Relaxed structures: P-3m1 MgCl2(0001) on Fm-3m Li2Te(110)

10 cells of MgCl2(0001) on 4 of Li2Te(110), with [1-100] along [001]; the film is strained by +3.6% and +1.5% in the plane and −1.5% along its normal. The learned potential PET-MAD placed the film on the substrate, for up to three pairs of terminations. DFT then relaxed up to 6 Å on each side of the interface, with the rest of the substrate held and the rest of the film rigid, and the same atoms of each slab alone.

The interface (80 Cl, 64 Li, 40 Mg and 32 Te atoms), relaxed in r2SCAN+rVV10:
216
Lattice="0 6.484 0 -18.3396 0 0 0 0 53.76" pbc="T T F"
Te -16.039 3.242 7.316
Te -11.454 3.242 7.316
Te -6.869 3.242 7.316
Te -2.284 3.242 7.316
Li -18.331 1.809 7.489
Li -13.746 1.809 7.489
Li -9.161 1.809 7.489
Li -4.576 1.809 7.489
Li -18.333 4.674 7.491
Li -13.748 4.674 7.491
Li -9.163 4.674 7.491
Li -4.578 4.674 7.491
Te -18.337 0 9.577
Te -13.752 0 9.577
Te -9.167 0 9.577
Te -4.582 0 9.577
Li -16.046 1.647 9.595
Li -11.461 1.647 9.595
Li -6.876 1.647 9.595
Li -2.291 1.647 9.595
Li -16.046 4.837 9.59
Li -11.461 4.837 9.59
Li -6.877 4.837 9.59
Li -2.292 4.837 9.59
Li -13.755 1.621 11.884
Li -9.17 1.621 11.884
Li -4.585 1.621 11.884
Li 0 1.621 11.884
Te -16.047 3.242 11.884
Te -11.462 3.242 11.884
Te -6.877 3.242 11.884
Te -2.292 3.242 11.884
Li -13.755 4.863 11.884
Li -9.17 4.863 11.884
Li -4.585 4.863 11.884
Li 0 4.863 11.884
Te -13.755 0 14.177
Te -9.17 0 14.177
Te -4.585 0 14.177
Te 0 0 14.177
Li -16.047 1.621 14.177
Li -11.462 1.621 14.177
Li -6.877 1.621 14.177
Li -2.292 1.621 14.177
Li -16.047 4.863 14.177
Li -11.462 4.863 14.177
Li -6.877 4.863 14.177
Li -2.292 4.863 14.177
Li -13.755 1.621 16.469
Li -9.17 1.621 16.469
Li -4.585 1.621 16.469
Li 0 1.621 16.469
Te -16.047 3.242 16.469
Te -11.462 3.242 16.469
Te -6.877 3.242 16.469
Te -2.292 3.242 16.469
Li -13.755 4.863 16.469
Li -9.17 4.863 16.469
Li -4.585 4.863 16.469
Li 0 4.863 16.469
Te -13.755 0 18.762
Te -9.17 0 18.762
Te -4.585 0 18.762
Te 0 0 18.762
Li -16.047 1.621 18.762
Li -11.462 1.621 18.762
Li -6.877 1.621 18.762
Li -2.292 1.621 18.762
Li -16.047 4.863 18.762
Li -11.462 4.863 18.762
Li -6.877 4.863 18.762
Li -2.292 4.863 18.762
Li -13.758 1.603 21.044
Li -9.168 1.603 21.044
Li -4.582 1.605 21.047
Li -0.005 1.605 21.047
Li -18.337 4.882 21.045
Li -13.752 4.881 21.048
Li -9.175 4.881 21.048
Li -4.589 4.882 21.045
Te -16.048 3.243 21.072
Te -11.463 3.246 21.074
Te -6.879 3.243 21.072
Te -2.293 3.239 21.075
Li -11.463 1.41 23.097
Li -2.294 5.081 23.09
Li -16.047 1.448 23.16
Li -6.879 1.449 23.16
Li -2.293 1.488 23.236
Li -16.048 5.039 23.157
Li -11.463 5.002 23.229
Li -6.878 5.039 23.157
Te -4.588 0.013 23.284
Te 0 0.013 23.284
Te -13.755 6.475 23.285
Te -9.171 6.475 23.285
Cl -2.286 1.626 26.599
Cl -16.935 1.653 26.62
Cl -13.276 1.697 26.643
Cl -9.634 1.697 26.643
Cl -5.976 1.653 26.621
Cl -4.104 4.827 26.643
Cl -0.466 4.827 26.643
Cl -15.151 4.859 26.602
Cl -11.455 4.88 26.571
Cl -7.759 4.858 26.602
Mg -5.949 5.95 27.933
Mg -16.961 5.95 27.933
Mg -13.292 5.983 27.897
Mg -9.618 5.983 27.897
Mg -15.121 2.728 27.987
Mg -11.455 2.742 27.998
Mg -7.79 2.727 27.989
Mg -4.121 2.702 27.971
Mg -0.451 2.703 27.97
Mg -2.285 5.928 27.955
Cl -15.119 0.546 29.273
Cl -11.455 0.547 29.27
Cl -7.79 0.545 29.275
Cl -4.12 0.54 29.277
Cl -0.45 0.541 29.277
Cl -16.958 3.799 29.307
Cl -13.288 3.849 29.294
Cl -9.623 3.849 29.295
Cl -5.953 3.799 29.308
Cl -2.285 3.77 29.316
Cl -16.955 1.665 32.357
Cl -13.287 1.665 32.357
Cl -9.619 1.665 32.357
Cl -5.951 1.665 32.357
Cl -2.283 1.665 32.357
Cl -15.121 4.907 32.357
Cl -11.453 4.907 32.357
Cl -7.785 4.907 32.357
Cl -4.117 4.907 32.357
Cl -0.449 4.907 32.357
Mg -15.121 2.745 33.689
Mg -11.453 2.745 33.689
Mg -7.785 2.745 33.689
Mg -4.117 2.745 33.689
Mg -0.449 2.745 33.689
Mg -16.955 5.987 33.689
Mg -13.287 5.987 33.689
Mg -9.619 5.987 33.689
Mg -5.951 5.987 33.689
Mg -2.284 5.987 33.689
Cl -15.121 0.584 35.022
Cl -11.454 0.584 35.022
Cl -7.786 0.584 35.022
Cl -4.118 0.584 35.022
Cl -0.45 0.584 35.022
Cl -16.955 3.826 35.022
Cl -13.287 3.826 35.022
Cl -9.62 3.826 35.022
Cl -5.952 3.826 35.022
Cl -2.284 3.826 35.022
Cl -16.955 1.665 38.117
Cl -13.287 1.665 38.117
Cl -9.619 1.665 38.117
Cl -5.951 1.665 38.117
Cl -2.283 1.665 38.117
Cl -15.121 4.907 38.117
Cl -11.453 4.907 38.117
Cl -7.785 4.907 38.117
Cl -4.117 4.907 38.117
Cl -0.449 4.907 38.117
Mg -15.121 2.745 39.449
Mg -11.453 2.745 39.449
Mg -7.785 2.745 39.449
Mg -4.117 2.745 39.449
Mg -0.449 2.745 39.449
Mg -16.955 5.987 39.449
Mg -13.287 5.987 39.449
Mg -9.619 5.987 39.449
Mg -5.951 5.987 39.449
Mg -2.284 5.987 39.449
Cl -15.121 0.584 40.781
Cl -11.454 0.584 40.781
Cl -7.786 0.584 40.781
Cl -4.118 0.584 40.781
Cl -0.45 0.584 40.781
Cl -16.955 3.826 40.781
Cl -13.287 3.826 40.781
Cl -9.62 3.826 40.781
Cl -5.952 3.826 40.781
Cl -2.284 3.826 40.781
Cl -16.962 1.68 43.864
Cl -13.294 1.68 43.864
Cl -9.626 1.68 43.864
Cl -5.958 1.68 43.864
Cl -2.29 1.68 43.864
Cl -15.128 4.922 43.864
Cl -11.46 4.922 43.864
Cl -7.792 4.922 43.864
Cl -4.124 4.922 43.864
Cl -0.456 4.922 43.864
Mg -15.13 2.76 45.195
Mg -11.462 2.76 45.195
Mg -7.794 2.76 45.195
Mg -4.126 2.76 45.195
Mg -0.458 2.76 45.195
Mg -16.963 6.002 45.195
Mg -13.296 6.002 45.195
Mg -9.628 6.002 45.195
Mg -5.96 6.002 45.195
Mg -2.292 6.002 45.195
Cl -15.126 0.6 46.539
Cl -11.459 0.6 46.539
Cl -7.79 0.6 46.539
Cl -4.123 0.6 46.539
Cl -0.455 0.6 46.539
Cl -16.96 3.842 46.539
Cl -13.292 3.842 46.539
Cl -9.624 3.842 46.539
Cl -5.957 3.842 46.539
Cl -2.289 3.842 46.539

The strained slab of P-3m1 MgCl2(0001) alone (80 Cl and 40 Mg atoms), relaxed in r2SCAN+rVV10:
120
Lattice="0 6.484 0 -18.3396 0 0 0 0 33.6" pbc="T T F"
Cl -16.955 1.646 6.837
Cl -13.288 1.645 6.837
Cl -9.619 1.644 6.837
Cl -5.951 1.645 6.837
Cl -2.283 1.645 6.837
Cl -15.123 4.886 6.837
Cl -11.453 4.887 6.837
Cl -7.785 4.886 6.837
Cl -4.118 4.886 6.837
Cl -0.449 4.886 6.835
Mg -15.122 2.727 8.178
Mg -11.454 2.727 8.178
Mg -7.786 2.727 8.178
Mg -4.119 2.727 8.178
Mg -0.451 2.727 8.178
Mg -16.956 5.969 8.178
Mg -13.288 5.968 8.178
Mg -9.62 5.969 8.177
Mg -5.952 5.969 8.178
Mg -2.284 5.968 8.178
Cl -15.12 0.564 9.509
Cl -11.453 0.564 9.509
Cl -7.785 0.563 9.509
Cl -4.117 0.564 9.509
Cl -0.449 0.564 9.511
Cl -16.955 3.806 9.509
Cl -13.287 3.805 9.51
Cl -9.618 3.806 9.51
Cl -5.951 3.806 9.509
Cl -2.284 3.806 9.51
Cl -16.946 1.667 12.583
Cl -13.278 1.667 12.583
Cl -9.61 1.667 12.583
Cl -5.942 1.667 12.583
Cl -2.275 1.667 12.583
Cl -15.112 4.909 12.583
Cl -11.444 4.909 12.583
Cl -7.777 4.909 12.583
Cl -4.109 4.909 12.583
Cl -0.441 4.909 12.583
Mg -15.112 2.747 13.915
Mg -11.444 2.747 13.915
Mg -7.777 2.747 13.915
Mg -4.109 2.747 13.915
Mg -0.441 2.747 13.915
Mg -16.946 5.989 13.915
Mg -13.278 5.989 13.915
Mg -9.611 5.989 13.915
Mg -5.943 5.989 13.915
Mg -2.275 5.989 13.915
Cl -15.113 0.586 15.248
Cl -11.445 0.586 15.248
Cl -7.777 0.586 15.248
Cl -4.109 0.586 15.248
Cl -0.441 0.586 15.248
Cl -16.947 3.828 15.248
Cl -13.279 3.828 15.248
Cl -9.611 3.828 15.248
Cl -5.943 3.828 15.248
Cl -2.275 3.828 15.248
Cl -16.946 1.667 18.343
Cl -13.278 1.667 18.343
Cl -9.61 1.667 18.343
Cl -5.942 1.667 18.343
Cl -2.275 1.667 18.343
Cl -15.112 4.909 18.343
Cl -11.444 4.909 18.343
Cl -7.777 4.909 18.343
Cl -4.109 4.909 18.343
Cl -0.441 4.909 18.343
Mg -15.112 2.747 19.675
Mg -11.444 2.747 19.675
Mg -7.777 2.747 19.675
Mg -4.109 2.747 19.675
Mg -0.441 2.747 19.675
Mg -16.946 5.989 19.675
Mg -13.278 5.989 19.675
Mg -9.611 5.989 19.675
Mg -5.943 5.989 19.675
Mg -2.275 5.989 19.675
Cl -15.113 0.586 21.007
Cl -11.445 0.586 21.007
Cl -7.777 0.586 21.007
Cl -4.109 0.586 21.007
Cl -0.441 0.586 21.007
Cl -16.947 3.828 21.007
Cl -13.279 3.828 21.007
Cl -9.611 3.828 21.007
Cl -5.943 3.828 21.007
Cl -2.275 3.828 21.007
Cl -16.953 1.682 24.09
Cl -13.285 1.682 24.09
Cl -9.617 1.682 24.09
Cl -5.949 1.682 24.09
Cl -2.281 1.682 24.09
Cl -15.119 4.924 24.09
Cl -11.451 4.924 24.09
Cl -7.783 4.924 24.09
Cl -4.115 4.924 24.09
Cl -0.447 4.924 24.09
Mg -15.121 2.762 25.421
Mg -11.453 2.762 25.421
Mg -7.785 2.762 25.421
Mg -4.117 2.762 25.421
Mg -0.449 2.762 25.421
Mg -16.955 6.004 25.421
Mg -13.287 6.004 25.421
Mg -9.619 6.004 25.421
Mg -5.951 6.004 25.421
Mg -2.283 6.004 25.421
Cl -15.118 0.602 26.765
Cl -11.45 0.602 26.765
Cl -7.782 0.602 26.765
Cl -4.114 0.602 26.765
Cl -0.446 0.602 26.765
Cl -16.951 3.844 26.765
Cl -13.284 3.844 26.765
Cl -9.616 3.844 26.765
Cl -5.948 3.844 26.765
Cl -2.28 3.844 26.765
